Relaxed surfaces of Nb (Pm-3n)

Miller indices refer to the conventional cell with roughly a = 5.3 Å. A slab's termination, or an adsorbate's site, needn't be the most stable one. Unless it was free, the lattice is the bulk crystal's, which may come from another functional.

A (111) slab (Nb64), relaxed in r2SCAN:
64
Lattice="7.4812 0 0 0 12.9579 0 0 0 26.9968" pbc="T T F"
Nb 7.452 12.892 7.758
Nb 4.394 0.362 8.404
Nb 1.801 2.469 8.42
Nb 4.899 3.606 8.43
Nb 0.773 6.969 8.429
Nb 5.941 8.948 8.422
Nb 1.198 10.142 8.39
Nb 7.448 4.306 8.76
Nb 3.761 10.819 8.787
Nb 1.835 0.019 9.707
Nb 6.543 1.562 9.709
Nb 2.835 4.89 9.652
Nb 5.654 6.512 9.672
Nb 2.79 8.126 9.688
Nb 6.602 11.334 9.773
Nb 3.739 2.186 10.405
Nb 0.029 8.614 10.57
Nb 0.912 2.743 11.2
Nb 5.69 4.338 11.162
Nb 0.927 5.865 11.181
Nb 4.659 9.235 11.157
Nb 1.904 10.792 11.231
Nb 4.622 12.392 11.199
Nb 3.75 6.5 11.86
Nb 7.479 12.95 12.008
Nb 2.805 0.559 12.726
Nb 5.596 2.155 12.713
Nb 2.815 3.793 12.696
Nb 6.547 6.979 12.768
Nb 1.899 8.651 12.787
Nb 6.526 10.248 12.801
Nb 7.473 4.297 13.494
Nb 3.749 10.821 13.502
Nb 4.696 4.869 14.196
Nb 1.842 6.466 14.21
Nb 4.675 8.138 14.228
Nb 5.625 0.004 14.283
Nb 0.936 1.601 14.271
Nb 0.925 11.325 14.301
Nb 3.743 2.168 14.989
Nb 7.471 8.617 15.137
Nb 6.6 2.725 15.798
Nb 1.837 4.326 15.766
Nb 6.563 5.882 15.84
Nb 2.814 9.253 15.815
Nb 5.532 10.78 15.835
Nb 2.829 12.375 15.797
Nb 3.711 6.503 16.427
Nb 0.001 12.931 16.592
Nb 4.62 3.784 17.223
Nb 4.679 0.598 17.288
Nb 1.905 2.141 17.29
Nb 0.951 6.992 17.308
Nb 5.568 8.606 17.325
Nb 0.905 10.228 17.344
Nb 7.461 4.299 18.209
Nb 3.774 10.812 18.237
Nb 6.828 1.798 18.593
Nb 2.542 4.976 18.606
Nb 5.281 6.169 18.575
Nb 2.967 8.148 18.568
Nb 6.323 11.511 18.566
Nb 1.94 12.648 18.577
Nb 3.77 2.225 19.238

A (321) slab (Nb64), relaxed in r2SCAN:
64
Lattice="9.1626 0 0 3.0542 11.4278 0 0 0 25.3837" pbc="T T F"
Nb 5.452 5.872 7.719
Nb 3.551 9.011 7.669
Nb 10.552 10.534 7.724
Nb 6.211 10.79 7.855
Nb 8.534 1.507 8.01
Nb 10.141 7.656 7.986
Nb 5.116 1.019 8.213
Nb 3.951 3.979 8.251
Nb 9.654 4.673 8.892
Nb 2.375 1.917 9.021
Nb 7.646 6.539 9
Nb 6.81 3.556 9.088
Nb 3.013 6.529 9.123
Nb 8.513 9.381 9.268
Nb 5.281 8.371 9.447
Nb 3.853 11.214 9.585
Nb 6.853 0.499 10.207
Nb 11.435 9.185 10.304
Nb 9.115 2.442 10.511
Nb 4.625 2.463 10.603
Nb 5.395 5.362 10.561
Nb 6.86 10.983 10.584
Nb 2.257 4.348 10.886
Nb 9.881 7.139 10.928
Nb 8.341 5.119 11.569
Nb 6.885 7.968 11.57
Nb 2.307 1.252 12.009
Nb 3.798 6.983 11.963
Nb 4.619 9.795 12.007
Nb 9.157 9.796 12.065
Nb 6.882 3.038 12.3
Nb 8.425 0.192 12.37
Nb 3.791 3.889 13.013
Nb 5.334 1.044 13.084
Nb 6.114 5.713 13.319
Nb 9.91 2.829 13.375
Nb 10.652 5.715 13.377
Nb 2.311 8.526 13.42
Nb 8.386 7.541 13.814
Nb 6.93 10.39 13.814
Nb 5.39 8.37 14.456
Nb 3.851 11.161 14.498
Nb 7.592 1.619 14.781
Nb 8.411 4.527 14.799
Nb 9.876 10.148 14.822
Nb 3.102 1.639 14.873
Nb 3.836 6.324 15.08
Nb 5.364 3.582 15.177
Nb 2.255 4.295 15.799
Nb 9.99 7.138 15.936
Nb 6.758 6.129 16.115
Nb 5.407 0.525 16.296
Nb 3.095 8.98 16.261
Nb 0.679 2.164 16.363
Nb 7.625 8.97 16.384
Nb 5.617 10.837 16.492
Nb 8.265 0.102 17.133
Nb 7.1 3.062 17.171
Nb 3.683 2.575 17.374
Nb 5.13 7.854 17.398
Nb 9.06 4.719 17.529
Nb 4.719 4.975 17.66
Nb 2.557 6.498 17.715
Nb 9.82 9.637 17.664
